Relaxed structures: P-6m2 LiPd(10-10) on I41/a SrMoO4(001)

8 cells of LiPd(10-10) on 3 of SrMoO4(001), with [1-210] along [100]; the film is strained by −2.0% and −2.3% in the plane and +1.8% along its normal. The learned potential PET-MAD placed the film on the substrate, for up to three pairs of terminations. DFT then relaxed up to 6 Å on each side of the interface, with the rest of the substrate held and the rest of the film rigid, and the same atoms of each slab alone.

The interface (40 Li, 21 Mo, 84 O, 40 Pd and 21 Sr atoms), relaxed in r2SCAN+rVV10:
206
Lattice="5.3917 0 0 0 16.1751 0 0 0 46.08" pbc="T T F"
O 4.553 1.185 6.916
O 0.833 4.214 6.913
O 4.553 6.576 6.916
O 0.833 9.606 6.913
O 4.553 11.968 6.916
O 0.833 14.998 6.913
Mo 5.388 0.002 7.902
Sr 2.691 2.696 7.883
Mo 5.388 5.394 7.902
Sr 2.691 8.088 7.883
Mo 5.388 10.785 7.902
Sr 2.691 13.48 7.883
O 1.288 0.849 8.824
O 4.1 4.542 8.822
O 1.288 6.241 8.824
O 4.1 9.933 8.822
O 1.288 11.633 8.824
O 4.1 15.325 8.822
O 4.12 1.903 9.841
O 1.27 3.488 9.842
O 4.12 7.295 9.841
O 1.27 8.88 9.842
O 4.12 12.687 9.841
O 1.27 14.271 9.842
Sr 2.694 0 10.809
Mo 5.391 2.695 10.8
Sr 2.694 5.392 10.809
Mo 5.391 8.087 10.8
Sr 2.694 10.784 10.809
Mo 5.391 13.479 10.8
O 0.76 1.437 11.788
O 4.63 3.954 11.788
O 0.76 6.829 11.788
O 4.63 9.346 11.788
O 0.76 12.221 11.788
O 4.63 14.738 11.788
O 3.457 1.424 12.81
O 1.934 3.968 12.81
O 3.457 6.816 12.81
O 1.934 9.359 12.81
O 3.457 12.207 12.81
O 1.934 14.751 12.81
Sr 0 0 13.79
Mo 2.696 2.696 13.79
Sr 0 5.392 13.79
Mo 2.696 8.088 13.79
Sr 0 10.783 13.79
Mo 2.696 13.479 13.79
O 1.424 1.935 14.77
O 3.968 3.457 14.77
O 1.424 7.326 14.77
O 3.968 8.849 14.77
O 1.424 12.718 14.77
O 3.968 14.241 14.77
O 3.968 0.761 15.783
O 1.424 4.63 15.783
O 3.968 6.153 15.783
O 1.424 10.022 15.783
O 3.968 11.545 15.783
O 1.424 15.414 15.783
Mo 2.696 0 16.763
Sr 0 2.696 16.763
Mo 2.696 5.392 16.763
Sr 0 8.088 16.763
Mo 2.696 10.783 16.763
Sr 0 13.479 16.763
O 1.934 1.272 17.743
O 3.457 4.12 17.743
O 1.934 6.663 17.743
O 3.457 9.511 17.743
O 1.934 12.055 17.743
O 3.457 14.903 17.743
O 4.63 1.272 18.756
O 0.761 4.12 18.756
O 4.63 6.663 18.756
O 0.761 9.512 18.756
O 4.63 12.055 18.756
O 0.761 14.903 18.756
Mo 0 0 19.736
Sr 2.696 2.696 19.736
Mo 0 5.392 19.736
Sr 2.696 8.088 19.736
Mo 0 10.783 19.736
Sr 2.696 13.479 19.736
O 1.272 0.761 20.716
O 4.12 4.63 20.716
O 1.272 6.153 20.716
O 4.12 10.022 20.716
O 1.272 11.545 20.716
O 4.12 15.414 20.716
O 4.144 1.926 21.725
O 1.248 3.471 21.735
O 1.267 8.835 21.742
O 4.162 12.701 21.722
O 1.249 14.25 21.732
O 4.117 7.338 21.753
Sr 2.695 0 22.691
Mo 0 2.693 22.723
Sr 2.691 5.409 22.71
Mo 0 8.087 22.733
Sr 2.705 10.764 22.686
Mo 0.004 13.479 22.727
O 0.813 1.445 23.692
O 4.581 3.934 23.71
O 0.758 6.818 23.716
O 4.631 9.355 23.715
O 0.849 12.258 23.715
O 4.587 14.738 23.69
O 3.54 1.361 24.636
O 3.571 12.177 24.558
O 1.889 4.027 24.651
O 3.47 6.785 24.744
O 1.909 9.406 24.692
O 1.863 14.81 24.678
Mo 2.703 2.681 25.513
Mo 2.753 13.479 25.482
Mo 2.679 8.107 25.637
Sr 0.01 0.007 25.714
Sr 5.37 5.327 25.713
Sr 0.037 10.859 25.685
O 1.43 1.925 26.496
O 4.034 14.192 26.476
O 3.906 3.408 26.593
O 1.37 7.366 26.613
O 3.936 8.918 26.625
O 1.662 12.637 26.613
Li 5.344 8.171 27.696
Li 2.49 12.225 28.357
Pd 1.275 2.116 28.628
Pd 3.997 2.188 28.6
Pd 1.251 14.384 28.641
Pd 3.968 14.377 28.629
Pd 4.009 6.197 28.67
Pd 1.307 6.254 28.658
Pd 1.23 10.137 28.731
Pd 3.951 10.16 28.663
Li 2.63 4.193 29.152
Li 2.636 0.176 29.295
Li 5.363 4.185 29.277
Li 2.682 8.191 29.339
Li 5.247 12.274 29.252
Li 5.305 0.178 29.381
Pd 2.634 2.183 30.977
Pd 5.326 2.169 30.987
Pd 2.632 6.174 31.02
Pd 5.337 6.187 30.987
Pd 2.621 10.296 31.012
Pd 5.294 10.298 31.009
Pd 2.624 14.336 30.971
Pd 5.313 14.343 30.997
Li 1.252 8.249 31.651
Li 3.993 8.244 31.703
Li 1.276 12.308 31.686
Li 3.945 12.315 31.695
Li 1.294 0.163 31.78
Li 3.958 0.164 31.789
Li 1.282 4.188 31.761
Li 3.992 4.19 31.761
Pd 1.279 2.185 33.373
Pd 3.975 2.185 33.38
Pd 1.278 6.231 33.38
Pd 3.98 6.232 33.379
Pd 1.27 10.268 33.375
Pd 3.968 10.277 33.384
Pd 1.277 14.312 33.374
Pd 3.97 14.312 33.37
Li 2.627 0.163 34.25
Li 5.322 0.163 34.25
Li 2.627 4.207 34.25
Li 5.322 4.207 34.25
Li 2.627 8.251 34.25
Li 5.322 8.251 34.25
Li 2.627 12.294 34.25
Li 5.322 12.294 34.25
Pd 2.623 2.184 35.797
Pd 5.319 2.184 35.797
Pd 2.623 6.228 35.797
Pd 5.319 6.228 35.797
Pd 2.623 10.272 35.797
Pd 5.319 10.272 35.797
Pd 2.623 14.316 35.797
Pd 5.319 14.316 35.797
Li 1.282 0.163 36.701
Li 3.978 0.163 36.701
Li 1.282 4.207 36.701
Li 3.978 4.207 36.701
Li 1.282 8.25 36.701
Li 3.978 8.25 36.701
Li 1.282 12.294 36.701
Li 3.978 12.294 36.701
Pd 1.265 2.183 38.201
Pd 3.961 2.183 38.201
Pd 1.265 6.227 38.201
Pd 3.961 6.227 38.201
Pd 1.265 10.27 38.201
Pd 3.961 10.27 38.201
Pd 1.265 14.314 38.201
Pd 3.961 14.314 38.201
Li 2.613 0.161 39.227
Li 5.309 0.161 39.227
Li 2.613 4.204 39.227
Li 5.309 4.204 39.227
Li 2.613 8.248 39.227
Li 5.309 8.248 39.227
Li 2.613 12.292 39.227
Li 5.309 12.292 39.227

The strained slab of P-6m2 LiPd(10-10) alone (40 Li and 40 Pd atoms), relaxed in r2SCAN+rVV10:
80
Lattice="5.3917 0 0 0 16.1751 0 0 0 24" pbc="T T F"
Pd 1.284 2.19 6.697
Pd 3.979 2.189 6.697
Pd 1.282 6.231 6.697
Pd 3.978 6.232 6.697
Pd 1.282 10.276 6.698
Pd 3.978 10.275 6.697
Pd 1.282 14.319 6.699
Pd 3.978 14.32 6.699
Li 2.631 0.167 7.23
Li 5.327 0.168 7.229
Li 2.631 4.211 7.233
Li 5.326 4.21 7.234
Li 2.629 8.253 7.231
Li 5.326 8.254 7.23
Li 2.631 12.297 7.233
Li 5.325 12.297 7.232
Pd 2.631 2.189 9.04
Pd 5.327 2.189 9.04
Pd 2.63 6.233 9.04
Pd 5.326 6.233 9.04
Pd 2.63 10.276 9.04
Pd 5.326 10.276 9.04
Pd 2.63 14.32 9.041
Pd 5.326 14.32 9.041
Li 1.28 0.168 9.786
Li 3.977 0.167 9.787
Li 1.281 4.213 9.786
Li 3.978 4.211 9.785
Li 1.281 8.255 9.785
Li 3.977 8.255 9.787
Li 1.282 12.298 9.784
Li 3.977 12.298 9.786
Pd 1.285 2.19 11.42
Pd 3.981 2.189 11.42
Pd 1.284 6.234 11.42
Pd 3.98 6.233 11.42
Pd 1.284 10.277 11.42
Pd 3.98 10.277 11.42
Pd 1.284 14.321 11.421
Pd 3.98 14.321 11.421
Li 2.635 0.169 12.286
Li 5.331 0.169 12.286
Li 2.635 4.212 12.286
Li 5.331 4.212 12.286
Li 2.635 8.256 12.286
Li 5.331 8.256 12.286
Li 2.635 12.3 12.286
Li 5.331 12.3 12.286
Pd 2.631 2.19 13.833
Pd 5.327 2.19 13.833
Pd 2.631 6.233 13.833
Pd 5.327 6.233 13.833
Pd 2.631 10.277 13.833
Pd 5.327 10.277 13.833
Pd 2.631 14.321 13.833
Pd 5.327 14.321 13.833
Li 1.29 0.168 14.738
Li 3.986 0.168 14.738
Li 1.29 4.212 14.738
Li 3.986 4.212 14.738
Li 1.29 8.256 14.738
Li 3.986 8.256 14.738
Li 1.29 12.3 14.738
Li 3.986 12.3 14.738
Pd 1.274 2.188 16.238
Pd 3.97 2.188 16.238
Pd 1.274 6.232 16.238
Pd 3.97 6.232 16.238
Pd 1.274 10.276 16.238
Pd 3.97 10.276 16.238
Pd 1.274 14.32 16.238
Pd 3.97 14.32 16.238
Li 2.621 0.166 17.263
Li 5.317 0.166 17.263
Li 2.621 4.21 17.263
Li 5.317 4.21 17.263
Li 2.621 8.254 17.263
Li 5.317 8.254 17.263
Li 2.621 12.297 17.263
Li 5.317 12.297 17.263
